Relaxed point defects in Ba2Y2Si2O9 (P21/c)

Each is one defect in a periodic cell, named by the atoms that it adds and removes. Nearby atoms may have rearranged, and its site needn't be the most stable one. Unless it was free, the lattice is the bulk crystal's, which may come from another functional.

O in place of one Y atom (Ba16O73Si16Y15, charge +1, atomic moments summing to 1.7 μB), relaxed in r2SCAN:
120
Lattice="-3.8901 0 -10.4359 0 -11.584 0 -15.2718 0 -0.0213" pbc="T T T"
O -18.41 -8.417 -10.426
O -14.102 -8.395 -10.327
O -6.319 -8.429 -10.196
O -10.849 -8.306 -10.169
Y -14.366 -4.454 -9.939
Y -6.601 -4.563 -9.82
Y -18.184 -4.542 -9.763
Y -10.612 -4.428 -9.814
O -4.824 -5.726 -9.357
O -18.189 -10.804 -9.285
O -14.427 -10.834 -9.287
O -10.442 -10.806 -9.348
O -16.214 -5.651 -9.282
O -12.535 -5.631 -9.347
O -8.614 -5.526 -9.3
O -6.819 -10.852 -9.187
O -16.288 -8.891 -9.226
O -8.606 -8.826 -9.237
Si -14.669 -9.258 -9.081
Si -17.95 -9.214 -9.081
Si -6.994 -9.252 -8.991
Si -10.226 -9.244 -9.012
Ba -4.8 -1.009 -8.862
Ba -16.317 -1.028 -8.789
Ba -12.457 -0.952 -8.769
Ba -8.695 -1.066 -8.666
O -14.293 -2.979 -8.16
O -6.668 -2.884 -8.203
O -10.694 -2.895 -8.069
O -3.093 -2.894 -8.025
O -3.107 -8.53 -7.694
O -14.232 -8.715 -7.622
O -10.592 -8.79 -7.497
O -6.649 -8.769 -7.493
Ba -16.357 -6.97 -6.945
Ba -12.489 -6.757 -6.942
Ba -8.629 -6.829 -6.941
Ba -4.832 -6.879 -6.846
Si -14.674 -3.529 -6.688
Si -7.012 -3.456 -6.723
O -6.774 -5.028 -6.557
Si -10.258 -3.469 -6.633
Si -2.675 -3.434 -6.564
O -10.493 -5.042 -6.453
O -16.295 -3.129 -6.469
O -8.629 -3.067 -6.451
O -14.462 -5.091 -6.407
O -15.731 -0.129 -6.378
O -12.349 -11.44 -6.309
O -8.722 -11.437 -6.338
O -2.912 -5.008 -6.346
O -4.575 -11.504 -6.164
Y -14.235 -10.134 -5.875
O -3.357 -11.022 -5.75
Y -6.822 -10.223 -5.76
Y -10.558 -10.22 -5.704
O -6.369 -2.604 -5.507
O -14.111 -2.638 -5.438
O -10.812 -2.623 -5.364
O -3.129 -2.496 -5.297
O -8.432 -8.951 -5.082
O -12.582 -9.005 -4.999
O -15.642 -8.674 -4.954
Y -16.115 -1.548 -4.771
O -5.344 -9.068 -4.698
Y -8.705 -1.334 -4.699
Y -12.433 -1.293 -4.621
O -3.062 -11.474 -4.51
Y -4.994 -1.453 -4.299
O -6.83 -0.197 -4.157
O -14.48 -0.141 -4.215
O -2.86 -8.292 -4.092
O -8.732 -6.519 -4.056
O -10.508 -0.153 -4.06
O -4.845 -6.581 -3.961
O -12.361 -6.549 -4.03
O -10.502 -8.519 -3.833
Si -8.903 -8.088 -3.791
Si -16.525 -8.151 -3.717
Si -12.113 -8.104 -3.738
Si -4.478 -8.137 -3.713
Ba -6.756 -4.896 -3.576
Ba -14.301 -4.851 -3.495
Ba -2.914 -4.9 -3.529
Ba -10.579 -4.712 -3.52
O -16.219 -6.596 -3.335
O -16.282 -2.881 -2.964
O -8.522 -2.838 -2.97
O -4.881 -3.204 -2.881
O -12.611 -2.818 -2.876
O -8.369 -8.602 -2.365
O -0.997 -8.941 -2.304
O -12.554 -8.629 -2.276
O -4.692 -8.603 -2.158
O -4.644 -0.836 -2
Ba -6.669 -10.531 -1.762
Ba -14.349 -10.591 -1.697
Ba -10.46 -10.509 -1.684
Ba -2.88 -10.468 -1.549
Si -4.541 -2.392 -1.52
Si -8.901 -2.309 -1.479
Si -1.338 -2.38 -1.434
Si -12.154 -2.289 -1.421
O -10.532 -2.671 -1.293
O -10.543 -5.91 -1.164
O -1.096 -0.802 -1.238
O -12.369 -0.706 -1.231
O -8.609 -0.746 -1.244
O -14.184 -5.875 -1.079
O -6.63 -5.861 -1.094
O -2.937 -5.921 -1.08
O -2.957 -2.752 -1.109
Y -0.889 -7.082 -0.792
Y -8.566 -7.039 -0.638
Y -12.414 -7.119 -0.521
Y -4.813 -7.029 -0.516
O -8.383 -3.212 -0.244
O -0.675 -3.242 -0.24
O -5.368 -2.804 -0.222
O -12.703 -3.115 -0.137

O in place of one Y atom (Ba16O73Si16Y15, charge -1), relaxed in r2SCAN:
120
Lattice="-3.8901 0 -10.4359 0 -11.584 0 -15.2718 0 -0.0213" pbc="T T T"
O -18.402 -8.359 -10.421
O -14.132 -8.375 -10.343
O -6.396 -8.395 -10.26
O -10.92 -8.348 -10.147
Y -14.389 -4.46 -9.925
Y -18.182 -4.548 -9.756
Y -10.604 -4.466 -9.777
Y -6.6 -4.517 -9.849
O -14.41 -10.831 -9.383
O -4.85 -5.714 -9.372
O -6.855 -10.859 -9.307
O -18.235 -10.761 -9.305
O -10.479 -10.817 -9.27
O -8.644 -8.831 -9.254
O -16.204 -5.676 -9.303
O -12.55 -5.644 -9.33
O -8.58 -5.551 -9.284
O -16.29 -8.907 -9.229
Si -14.664 -9.271 -9.099
Si -7.024 -9.27 -9.058
Si -17.959 -9.185 -9.087
Si -10.258 -9.246 -8.986
Ba -16.359 -0.981 -8.765
Ba -4.785 -0.975 -8.768
Ba -8.706 -1.067 -8.669
Ba -12.522 -0.971 -8.707
O -14.379 -2.995 -8.154
O -6.645 -2.899 -8.159
O -10.736 -2.896 -8.067
O -3.047 -2.906 -8.075
O -3.107 -8.476 -7.711
O -14.206 -8.76 -7.64
O -6.641 -8.82 -7.556
O -10.583 -8.755 -7.474
Ba -16.324 -7.012 -6.961
Ba -4.847 -6.878 -6.852
Ba -12.531 -6.777 -6.911
Ba -8.606 -6.844 -6.934
Si -14.731 -3.495 -6.651
Si -7.034 -3.445 -6.679
Si -10.288 -3.476 -6.634
Si -2.699 -3.483 -6.604
O -10.506 -5.062 -6.498
O -2.852 -5.087 -6.516
O -6.776 -5.011 -6.47
O -8.663 -3.079 -6.494
O -15.715 -0.094 -6.524
O -14.505 -5.063 -6.374
O -16.346 -3.097 -6.364
O -12.308 -11.46 -6.301
O -8.682 -11.451 -6.345
O -4.726 0 -6.105
Y -14.269 -10.236 -5.851
O -3.34 -11.181 -5.778
Y -6.731 -10.249 -5.752
Y -10.54 -10.235 -5.706
O -14.077 -2.594 -5.462
O -3.389 -2.72 -5.365
O -6.501 -2.557 -5.433
O -10.826 -2.657 -5.348
O -8.405 -8.96 -5.088
O -12.565 -8.995 -5.03
O -15.626 -8.675 -4.949
O -5.36 -8.929 -4.752
Y -16.08 -1.268 -4.832
Y -8.648 -1.338 -4.695
Y -12.447 -1.274 -4.566
O -3.01 -0.088 -4.413
Y -4.947 -1.424 -4.316
O -2.845 -8.297 -4.056
O -8.702 -6.52 -4.064
O -6.856 -0.155 -4.091
O -14.342 -0.112 -4.087
O -10.468 -0.148 -4.058
O -12.372 -6.543 -4.026
O -4.777 -6.514 -3.934
O -10.489 -8.5 -3.848
Si -12.111 -8.106 -3.762
Si -8.883 -8.092 -3.807
Si -16.502 -8.133 -3.72
Si -4.463 -8.087 -3.721
Ba -2.868 -4.813 -3.579
Ba -6.727 -4.879 -3.546
Ba -14.32 -4.777 -3.5
Ba -10.572 -4.721 -3.525
O -16.212 -6.572 -3.354
O -16.276 -2.79 -2.992
O -12.554 -2.862 -2.867
O -8.525 -2.846 -2.95
O -4.867 -3.197 -2.848
O -8.369 -8.594 -2.366
O -0.955 -8.906 -2.3
O -12.536 -8.63 -2.292
O -4.723 -8.59 -2.182
O -4.705 -0.839 -1.899
Ba -14.328 -10.601 -1.681
Ba -10.456 -10.516 -1.701
Ba -6.679 -10.54 -1.718
Ba -2.875 -10.495 -1.704
Si -4.532 -2.399 -1.485
Si -8.884 -2.321 -1.454
Si -12.131 -2.314 -1.409
Si -1.308 -2.338 -1.445
O -12.342 -0.73 -1.253
O -10.536 -5.901 -1.176
O -10.509 -2.688 -1.249
O -8.603 -0.758 -1.21
O -1.072 -0.77 -1.18
O -14.185 -5.864 -1.1
O -6.622 -5.884 -1.066
O -2.932 -5.881 -1.109
O -2.932 -2.714 -1.104
Y -0.889 -7.059 -0.814
Y -8.576 -7.04 -0.631
Y -12.42 -7.12 -0.545
Y -4.754 -7.028 -0.522
O -0.657 -3.252 -0.274
O -8.342 -3.229 -0.234
O -5.303 -2.891 -0.175
O -12.691 -3.155 -0.147

O in place of one Y atom (Ba16O73Si16Y15, charge -3), loosely relaxed in r2SCAN:
120
Lattice="-3.8901 0 -10.4359 0 -11.584 0 -15.2718 0 -0.0213" pbc="T T T"
O -18.434 -8.325 -10.433
O -14.198 -8.323 -10.395
O -6.517 -8.275 -10.358
O -11.138 -8.424 -10.078
Y -14.433 -4.459 -9.915
Y -6.702 -4.418 -9.915
Y -18.218 -4.547 -9.683
Y -10.541 -4.531 -9.707
O -6.848 -10.773 -9.469
O -14.401 -10.782 -9.443
O -8.745 -8.857 -9.379
O -4.929 -5.684 -9.421
O -12.586 -5.622 -9.368
O -18.247 -10.723 -9.329
O -16.16 -5.7 -9.32
O -8.523 -5.669 -9.303
Si -7.095 -9.216 -9.177
O -16.316 -8.886 -9.228
O -10.551 -10.837 -9.148
Si -17.991 -9.151 -9.099
Si -14.683 -9.233 -9.143
Si -10.336 -9.253 -8.963
Ba -16.363 -0.906 -8.78
Ba -4.859 -0.912 -8.789
Ba -12.563 -0.968 -8.695
Ba -8.644 -1.012 -8.744
O -18.216 -2.713 -8.2
O -10.669 -2.741 -8.178
O -14.492 -3.002 -8.11
O -6.722 -2.954 -8.089
O -14.21 -8.752 -7.678
O -6.726 -8.755 -7.674
O -3.144 -8.462 -7.716
O -10.564 -8.726 -7.445
O -2.86 -5.082 -7.117
Ba -16.359 -7.029 -6.971
Ba -8.61 -6.863 -6.951
Ba -12.541 -6.778 -6.973
O -10.516 -5.051 -6.966
Ba -4.908 -6.809 -6.943
Si -10.356 -3.456 -6.767
Si -2.751 -3.502 -6.786
Si -14.826 -3.501 -6.601
Si -7.126 -3.451 -6.601
O -5.263 -0.151 -6.464
O -15.673 -0.109 -6.507
O -14.549 -5.07 -6.353
O -6.859 -5.013 -6.351
O -8.768 -3.084 -6.391
O -12.31 -11.466 -6.312
O -8.67 -11.442 -6.338
O -16.461 -3.169 -6.243
Y -14.251 -10.237 -5.852
Y -6.647 -10.245 -5.868
Y -10.496 -10.273 -5.734
O -3.701 -3.024 -5.597
O -11.141 -2.877 -5.495
O -14.163 -2.6 -5.422
O -6.614 -2.581 -5.335
O -12.53 -8.985 -5.069
O -8.404 -8.943 -5.11
O -5.307 -8.775 -4.922
O -15.554 -8.61 -4.946
Y -4.825 -1.296 -4.706
Y -16.06 -1.233 -4.713
Y -12.443 -1.301 -4.596
Y -8.455 -1.248 -4.643
O -2.792 -0.032 -4.511
O -2.797 -8.282 -4.18
O -12.273 -6.526 -4.124
O -10.454 -0.212 -4.09
O -14.285 -0.071 -4.069
O -8.672 -6.51 -4.026
O -4.649 -6.415 -3.955
O -6.744 -0.054 -4.029
O -10.462 -8.517 -3.826
Si -12.07 -8.091 -3.81
Si -8.852 -8.095 -3.815
Si -4.406 -8.018 -3.827
Si -16.488 -8.08 -3.746
Ba -10.492 -4.676 -3.555
Ba -14.233 -4.791 -3.512
Ba -6.652 -4.784 -3.497
Ba -2.834 -4.554 -3.526
O -2.803 -1.171 -3.515
O -16.25 -6.499 -3.401
O -8.58 -2.825 -2.96
O -15.982 -2.885 -2.909
O -12.435 -2.852 -2.857
O -4.984 -2.883 -2.822
O -8.342 -8.607 -2.375
O -0.976 -8.852 -2.319
O -12.559 -8.569 -2.345
O -4.685 -8.58 -2.31
Ba -2.86 -10.626 -1.868
Ba -14.317 -10.555 -1.685
Ba -10.438 -10.511 -1.747
Ba -6.626 -10.531 -1.65
Si -12.087 -2.308 -1.378
Si -8.835 -2.302 -1.443
Si -4.493 -2.334 -1.392
Si -1.19 -2.33 -1.444
O -2.839 -2.682 -1.281
O -10.562 -5.853 -1.215
O -2.939 -5.792 -1.191
O -0.93 -0.761 -1.213
O -12.327 -0.726 -1.234
O -8.581 -0.726 -1.245
O -14.199 -5.83 -1.086
O -10.454 -2.646 -1.122
O -4.77 -0.77 -1.144
O -6.606 -5.928 -1.04
Y -0.926 -6.989 -0.839
Y -8.587 -7.016 -0.668
Y -12.432 -7.097 -0.562
Y -4.654 -7.023 -0.611
O -8.17 -3.195 -0.283
O -12.677 -3.181 -0.155
O -0.68 -3.211 -0.177
O -4.974 -3.207 -0.106

O in place of one Y atom (Ba16O73Si16Y15, charge -5), relaxed in r2SCAN:
120
Lattice="-3.8901 0 -10.4359 0 -11.584 0 -15.2718 0 -0.0213" pbc="T T T"
O -14.166 -8.358 -10.399
O -18.428 -8.326 -10.412
O -6.489 -8.29 -10.303
O -11.065 -8.422 -10.12
Y -14.404 -4.468 -9.929
Y -6.651 -4.423 -9.914
Y -10.541 -4.517 -9.767
Y -18.183 -4.618 -9.616
O -14.452 -10.801 -9.443
O -16.087 -5.749 -9.352
O -4.949 -5.725 -9.387
O -12.536 -5.643 -9.357
O -6.834 -10.77 -9.336
O -18.22 -10.689 -9.267
O -8.718 -8.86 -9.337
O -8.563 -5.643 -9.288
O -16.298 -8.839 -9.21
O -10.57 -10.829 -9.11
Si -14.677 -9.245 -9.13
Si -7.067 -9.2 -9.097
Si -17.971 -9.115 -9.062
Si -10.315 -9.247 -8.965
Ba -16.464 -0.978 -8.663
Ba -8.664 -1.02 -8.736
Ba -12.63 -0.965 -8.641
Ba -4.795 -0.884 -8.638
O -18.34 -2.854 -8.352
O -14.522 -3.06 -8.104
O -6.649 -2.926 -8.125
O -10.756 -2.838 -8.141
O -14.168 -8.748 -7.681
O -3.128 -8.384 -7.7
O -6.715 -8.685 -7.609
O -10.571 -8.685 -7.466
O -2.758 -5.021 -7.253
Ba -16.314 -6.933 -6.985
Ba -12.501 -6.776 -6.937
Ba -8.577 -6.826 -6.932
Ba -4.814 -6.633 -6.845
Si -10.327 -3.424 -6.7
Si -2.819 -3.344 -6.75
O -10.51 -5.026 -6.632
Si -14.8 -3.565 -6.574
Si -7.082 -3.389 -6.627
O -15.575 -0.018 -6.559
O -8.722 -3.017 -6.54
O -8.732 -11.418 -6.387
O -6.871 -4.959 -6.361
O -5.343 -0.079 -6.368
O -12.323 -11.438 -6.309
O -14.404 -5.113 -6.327
O -2.755 -1.616 -6.303
O -16.412 -3.395 -6.15
Y -10.515 -10.262 -5.765
Y -14.227 -10.19 -5.794
Y -6.723 -10.205 -5.777
O -3.985 -3.595 -5.583
O -14.091 -2.608 -5.466
O -10.947 -2.685 -5.414
O -6.63 -2.497 -5.358
O -12.424 -8.924 -5.063
O -8.561 -8.882 -5.124
O -15.567 -8.581 -4.933
Y -4.497 -1.424 -4.911
Y -16.274 -1.217 -4.885
O -5.366 -8.733 -4.839
Y -8.546 -1.238 -4.679
Y -12.499 -1.261 -4.567
O -2.819 -8.29 -4.153
O -10.511 -0.125 -4.07
O -14.285 -0.021 -4.06
O -7.068 -11.479 -3.979
O -12.376 -6.49 -4.018
O -8.594 -6.447 -4.024
Si -8.854 -8.021 -3.789
O -4.652 -6.429 -3.8
O -2.787 -0.564 -3.781
Si -16.504 -8.075 -3.728
Si -12.086 -8.049 -3.747
Si -4.422 -8.033 -3.75
O -10.467 -8.319 -3.6
Ba -10.513 -4.688 -3.573
Ba -6.571 -4.683 -3.554
Ba -2.819 -4.586 -3.486
O -16.27 -6.497 -3.377
Ba -14.301 -4.725 -3.449
O -8.568 -2.795 -2.952
O -16.089 -2.744 -2.988
O -12.464 -2.846 -2.851
O -4.889 -2.759 -2.873
O -8.258 -8.564 -2.394
O -0.976 -8.847 -2.306
O -12.627 -8.627 -2.336
O -4.661 -8.631 -2.241
Ba -2.833 -10.648 -1.751
Ba -10.432 -10.518 -1.736
Ba -6.632 -10.547 -1.675
Ba -14.346 -10.599 -1.648
Si -12.101 -2.322 -1.364
Si -8.852 -2.298 -1.433
Si -4.481 -2.274 -1.399
Si -1.194 -2.329 -1.445
O -10.511 -5.868 -1.227
O -2.942 -5.816 -1.151
O -10.466 -2.659 -1.156
O -2.846 -2.63 -1.226
O -12.342 -0.743 -1.207
O -8.6 -0.738 -1.152
O -14.182 -5.889 -1.098
O -6.597 -5.912 -1.067
O -4.773 -0.731 -1.062
O -0.903 -0.804 -1.042
Y -0.915 -7.009 -0.811
Y -8.562 -7.025 -0.68
Y -12.414 -7.113 -0.591
Y -4.668 -7.033 -0.591
O -0.674 -3.399 -0.344
O -8.217 -3.229 -0.284
O -12.654 -3.233 -0.157
O -5.025 -3.195 -0.172

O in place of one Y atom (Ba16O73Si16Y15, charge -2, atomic moments summing to 0.9 μB), loosely relaxed in r2SCAN:
120
Lattice="-3.8901 0 -10.4359 0 -11.584 0 -15.2718 0 -0.0213" pbc="T T T"
O -18.441 -8.323 -10.384
O -14.164 -8.326 -10.363
O -6.475 -8.311 -10.267
O -10.994 -8.355 -10.143
Y -14.43 -4.467 -9.924
Y -6.718 -4.454 -9.899
Y -10.585 -4.492 -9.776
Y -18.216 -4.547 -9.66
O -14.399 -10.784 -9.424
O -4.935 -5.675 -9.4
O -12.562 -5.627 -9.358
O -6.856 -10.771 -9.327
O -18.216 -10.742 -9.322
O -8.709 -8.84 -9.281
O -16.173 -5.696 -9.308
O -8.602 -5.622 -9.262
O -10.553 -10.814 -9.223
O -16.303 -8.879 -9.226
Si -17.973 -9.17 -9.074
Si -14.672 -9.235 -9.12
Si -7.077 -9.202 -9.059
Si -10.321 -9.241 -8.982
Ba -16.34 -0.935 -8.791
Ba -4.835 -0.927 -8.795
Ba -12.565 -0.956 -8.688
Ba -8.684 -1.023 -8.726
O -14.477 -3.024 -8.125
O -6.621 -2.952 -8.14
O -10.79 -2.87 -8.11
O -18.228 -2.721 -8.139
O -14.211 -8.735 -7.656
O -3.115 -8.499 -7.677
O -6.713 -8.714 -7.571
O -10.62 -8.728 -7.472
O -2.84 -5.088 -7.065
Ba -16.337 -7.032 -6.954
Ba -12.538 -6.754 -6.932
Ba -8.647 -6.844 -6.915
Ba -4.875 -6.84 -6.898
Si -10.321 -3.457 -6.688
Si -7.089 -3.492 -6.687
Si -2.73 -3.512 -6.73
O -10.554 -5.041 -6.552
Si -14.79 -3.526 -6.617
O -8.706 -3.084 -6.607
O -5.399 -0.215 -6.486
O -15.544 -0.134 -6.543
O -8.746 -11.439 -6.36
O -6.833 -5.052 -6.44
O -12.271 -11.445 -6.303
O -14.539 -5.088 -6.342
O -16.416 -3.169 -6.231
Y -14.196 -10.206 -5.86
Y -6.74 -10.272 -5.845
Y -10.506 -10.21 -5.711
O -3.677 -3.065 -5.514
O -14.073 -2.619 -5.457
O -10.822 -2.654 -5.379
O -6.665 -2.674 -5.353
O -2.808 -0.649 -5.174
O -12.515 -8.947 -5.051
O -8.456 -8.931 -5.097
O -15.586 -8.685 -4.916
O -5.338 -8.933 -4.805
Y -15.849 -1.283 -4.779
Y -5.035 -1.371 -4.748
Y -8.626 -1.326 -4.713
Y -12.365 -1.259 -4.561
O -2.823 -8.414 -4.077
O -14.199 -0.058 -4.064
O -6.863 -0.143 -4.068
O -12.369 -6.508 -4.047
O -8.629 -6.495 -3.996
O -4.664 -6.509 -4.008
O -10.461 -0.133 -4.047
O -10.48 -8.428 -3.781
Si -12.099 -8.065 -3.765
Si -8.86 -8.074 -3.79
Si -4.434 -8.101 -3.772
O -2.709 -0.397 -3.848
Si -16.504 -8.124 -3.719
Ba -14.296 -4.799 -3.465
Ba -6.632 -4.809 -3.536
Ba -10.535 -4.713 -3.55
Ba -2.888 -4.668 -3.476
O -16.297 -6.529 -3.441
O -16.118 -2.816 -2.989
O -8.58 -2.835 -2.965
O -12.485 -2.86 -2.867
O -4.939 -2.826 -2.849
O -8.35 -8.61 -2.361
O -0.946 -8.838 -2.27
O -12.57 -8.59 -2.309
O -4.719 -8.573 -2.225
Ba -14.312 -10.56 -1.669
Ba -6.657 -10.562 -1.721
Ba -10.449 -10.493 -1.713
Ba -2.86 -10.462 -1.586
Si -8.87 -2.301 -1.459
Si -1.225 -2.32 -1.467
Si -12.112 -2.322 -1.388
Si -4.489 -2.299 -1.397
O -2.856 -2.701 -1.269
O -10.557 -5.877 -1.202
O -10.483 -2.676 -1.162
O -12.333 -0.737 -1.238
O -8.618 -0.732 -1.228
O -4.708 -0.723 -1.178
O -1.01 -0.745 -1.236
O -6.615 -5.89 -1.083
O -14.222 -5.84 -1.062
O -2.985 -5.849 -1.144
Y -0.926 -7.001 -0.788
Y -8.584 -7.016 -0.674
Y -12.44 -7.094 -0.546
Y -4.754 -7.05 -0.529
O -8.219 -3.182 -0.281
O -0.641 -3.226 -0.26
O -12.694 -3.187 -0.154
O -5.026 -3.147 -0.123

O in place of one Y atom (Ba16O73Si16Y15, charge -4, atomic moments summing to 0.9 μB), loosely relaxed in r2SCAN:
120
Lattice="-3.8901 0 -10.4359 0 -11.584 0 -15.2718 0 -0.0213" pbc="T T T"
O -18.425 -8.296 -10.406
O -14.19 -8.316 -10.381
O -6.52 -8.269 -10.342
O -11.118 -8.399 -10.06
Y -14.409 -4.45 -9.912
Y -6.687 -4.407 -9.909
Y -10.547 -4.509 -9.737
Y -18.194 -4.552 -9.606
O -14.437 -10.771 -9.443
O -6.853 -10.763 -9.446
O -4.946 -5.678 -9.394
O -12.557 -5.62 -9.354
O -18.245 -10.669 -9.283
O -8.741 -8.85 -9.346
O -16.111 -5.713 -9.324
O -8.548 -5.639 -9.292
O -16.31 -8.839 -9.191
O -10.571 -10.833 -9.143
Si -14.684 -9.219 -9.123
Si -7.085 -9.205 -9.149
Si -17.985 -9.098 -9.059
Si -10.334 -9.253 -8.95
Ba -4.843 -0.879 -8.765
Ba -8.663 -0.998 -8.716
Ba -16.434 -0.914 -8.698
Ba -12.628 -0.948 -8.606
O -10.74 -2.784 -8.161
O -18.296 -2.744 -8.218
O -14.549 -3.051 -8.077
O -6.695 -2.939 -8.104
O -14.183 -8.741 -7.666
O -6.708 -8.724 -7.654
O -3.143 -8.385 -7.688
O -10.561 -8.729 -7.43
O -2.794 -5.006 -7.241
Ba -16.334 -6.943 -6.959
Ba -12.495 -6.781 -6.96
Ba -8.596 -6.865 -6.948
Ba -4.856 -6.661 -6.864
O -10.504 -5.039 -6.784
Si -10.361 -3.433 -6.733
Si -2.817 -3.386 -6.682
Si -14.817 -3.571 -6.559
Si -7.139 -3.427 -6.622
O -15.473 -0.101 -6.575
O -8.766 -3.018 -6.478
O -5.397 -0.158 -6.482
O -6.915 -4.994 -6.365
O -12.283 -11.431 -6.269
O -8.703 -11.411 -6.331
O -14.424 -5.117 -6.319
O -2.768 -1.534 -6.264
O -16.437 -3.387 -6.101
Y -14.208 -10.19 -5.803
Y -6.676 -10.22 -5.823
Y -10.486 -10.245 -5.693
O -3.994 -3.546 -5.54
O -11.065 -2.779 -5.448
O -14.126 -2.619 -5.43
O -6.658 -2.57 -5.338
O -8.439 -8.902 -5.097
O -12.489 -8.926 -5.049
O -5.311 -8.774 -4.878
O -15.581 -8.612 -4.934
Y -4.703 -1.428 -4.899
Y -16.093 -1.26 -4.862
Y -12.455 -1.273 -4.558
Y -8.472 -1.233 -4.64
O -2.807 -8.357 -4.095
O -14.288 -0.048 -4.057
O -12.302 -6.492 -4.036
O -8.625 -6.474 -3.987
O -2.786 -0.696 -3.958
O -10.465 -0.174 -4.044
O -6.824 -0.013 -4.02
O -4.62 -6.437 -3.883
Si -12.065 -8.055 -3.76
Si -8.837 -8.056 -3.784
Si -4.415 -8.041 -3.77
O -10.453 -8.446 -3.748
Si -16.491 -8.092 -3.715
Ba -10.491 -4.666 -3.56
Ba -14.254 -4.755 -3.463
Ba -6.575 -4.73 -3.533
Ba -2.812 -4.561 -3.472
O -16.268 -6.507 -3.392
O -16.03 -2.793 -2.949
O -8.566 -2.811 -2.94
O -4.935 -2.775 -2.856
O -12.457 -2.85 -2.832
O -8.31 -8.593 -2.36
O -0.946 -8.845 -2.285
O -12.567 -8.587 -2.319
O -4.71 -8.603 -2.256
Ba -2.849 -10.629 -1.884
Ba -14.329 -10.558 -1.659
Ba -6.634 -10.552 -1.66
Ba -10.428 -10.5 -1.716
Si -12.101 -2.306 -1.353
Si -8.848 -2.294 -1.426
Si -4.483 -2.285 -1.397
Si -1.191 -2.304 -1.447
O -2.839 -2.649 -1.269
O -10.534 -5.846 -1.214
O -2.943 -5.796 -1.159
O -12.341 -0.724 -1.216
O -8.591 -0.726 -1.194
O -0.949 -0.743 -1.164
O -6.598 -5.908 -1.053
O -14.202 -5.831 -1.064
O -10.467 -2.643 -1.13
O -4.74 -0.729 -1.095
Y -0.922 -6.987 -0.798
Y -8.574 -7.008 -0.666
Y -12.422 -7.078 -0.56
Y -4.664 -7.026 -0.587
O -8.21 -3.206 -0.265
O -0.667 -3.238 -0.227
O -12.672 -3.176 -0.121
O -4.999 -3.185 -0.143

O in place of one Si atom (Ba16O73Si15Y16, charge +2, atomic moments summing to 1.7 μB), loosely relaxed in r2SCAN:
120
Lattice="-3.8901 0 -10.4359 0 -11.584 0 -15.2718 0 -0.0213" pbc="T T T"
O -13.964 -8.433 -10.326
O -6.412 -8.391 -10.272
O -10.791 -8.316 -10.189
Y -14.317 -4.415 -9.953
Y -6.984 -4.46 -9.881
Y -10.629 -4.52 -9.741
Y -18.086 -4.568 -9.61
O -4.956 -5.59 -9.51
O -16.072 -5.657 -9.358
O -14.406 -10.86 -9.297
O -10.557 -10.802 -9.26
O -16.218 -8.817 -9.327
O -12.531 -5.653 -9.339
O -6.759 -10.831 -9.205
O -8.623 -8.906 -9.2
O -8.671 -5.695 -9.243
O -18.443 -10.581 -9.073
Si -14.664 -9.276 -9.098
Si -10.261 -9.251 -8.977
Si -6.994 -9.248 -9.018
Ba -12.498 -0.974 -8.753
Ba -16.326 -0.925 -8.764
O -3.637 -9.367 -8.743
Ba -4.938 -1.134 -8.743
Ba -8.751 -1.013 -8.727
O -6.737 -2.968 -8.155
O -18.235 -2.736 -8.199
O -14.492 -2.942 -8.141
O -10.734 -2.894 -8.111
O -14.201 -8.779 -7.62
O -6.577 -8.704 -7.559
O -3.204 -8.904 -7.53
O -10.623 -8.75 -7.477
Ba -16.295 -7.055 -7.174
O -2.82 -5.072 -7.14
Ba -8.671 -6.889 -6.86
Ba -12.556 -6.781 -6.925
Ba -4.922 -6.708 -6.922
Si -2.728 -3.491 -6.766
Si -10.344 -3.482 -6.661
Si -7.119 -3.476 -6.657
Si -14.825 -3.466 -6.64
O -10.554 -5.071 -6.549
O -8.729 -3.091 -6.457
O -8.68 -11.437 -6.359
O -14.596 -5.036 -6.352
O -6.834 -5.038 -6.427
O -4.752 -11.571 -6.341
O -12.387 -11.46 -6.315
O -16.302 -11.362 -6.289
O -16.448 -3.077 -6.29
Y -6.704 -10.324 -5.874
Y -14.275 -10.226 -5.863
Y -3.013 -10.444 -5.676
Y -10.573 -10.267 -5.727
O -3.649 -3.029 -5.544
O -14.174 -2.546 -5.46
O -10.939 -2.692 -5.389
O -6.564 -2.576 -5.439
O -12.608 -9.055 -4.966
O -8.234 -8.936 -5.049
O -15.567 -8.579 -4.978
O -4.987 -9.148 -4.945
Y -8.602 -1.323 -4.694
Y -4.891 -1.401 -4.581
Y -16.093 -1.271 -4.639
Y -12.445 -1.286 -4.582
O -2.719 -8.534 -4.156
O -4.624 -6.605 -4.182
O -2.862 -0.316 -4.076
O -10.486 -0.169 -4.078
O -6.762 -0.155 -4.14
O -14.361 -0.069 -4.077
O -10.444 -8.473 -3.986
O -12.378 -6.559 -4.03
O -8.606 -6.523 -3.942
Si -4.354 -8.156 -3.831
Si -12.069 -8.115 -3.767
Si -8.82 -8.111 -3.79
Si -16.423 -8.111 -3.717
Ba -14.3 -4.791 -3.608
Ba -10.519 -4.736 -3.559
Ba -6.653 -4.824 -3.522
Ba -2.934 -4.67 -3.526
O -16.364 -6.529 -3.341
O -16.193 -2.876 -2.994
O -8.525 -2.876 -2.982
O -12.582 -2.856 -2.858
O -4.857 -2.87 -2.809
O -0.88 -8.85 -2.273
O -8.409 -8.676 -2.34
O -12.427 -8.616 -2.263
O -4.66 -8.594 -2.299
Ba -14.239 -10.558 -1.687
Ba -10.407 -10.573 -1.69
Ba -6.653 -10.595 -1.733
Ba -2.791 -10.633 -1.623
Si -8.868 -2.334 -1.491
Si -1.173 -2.402 -1.439
Si -12.144 -2.333 -1.393
O -10.501 -2.663 -1.255
Si -4.451 -2.325 -1.349
O -8.565 -0.774 -1.266
O -10.418 -5.899 -1.191
O -3.135 -5.852 -1.156
O -12.39 -0.755 -1.162
O -0.868 -0.841 -1.164
O -14.265 -6.087 -1.053
O -6.599 -5.892 -1.103
O -2.811 -2.69 -1.131
O -4.713 -0.759 -1.142
Y -1.249 -6.97 -0.936
Y -8.514 -7.046 -0.694
Y -12.053 -7.238 -0.46
Y -4.894 -7.154 -0.502
O -0.511 -3.373 -0.324
O -8.296 -3.226 -0.268
O -12.676 -3.224 -0.151
O -14.379 -7.15 -0.068
O -5.01 -3.207 -0.105
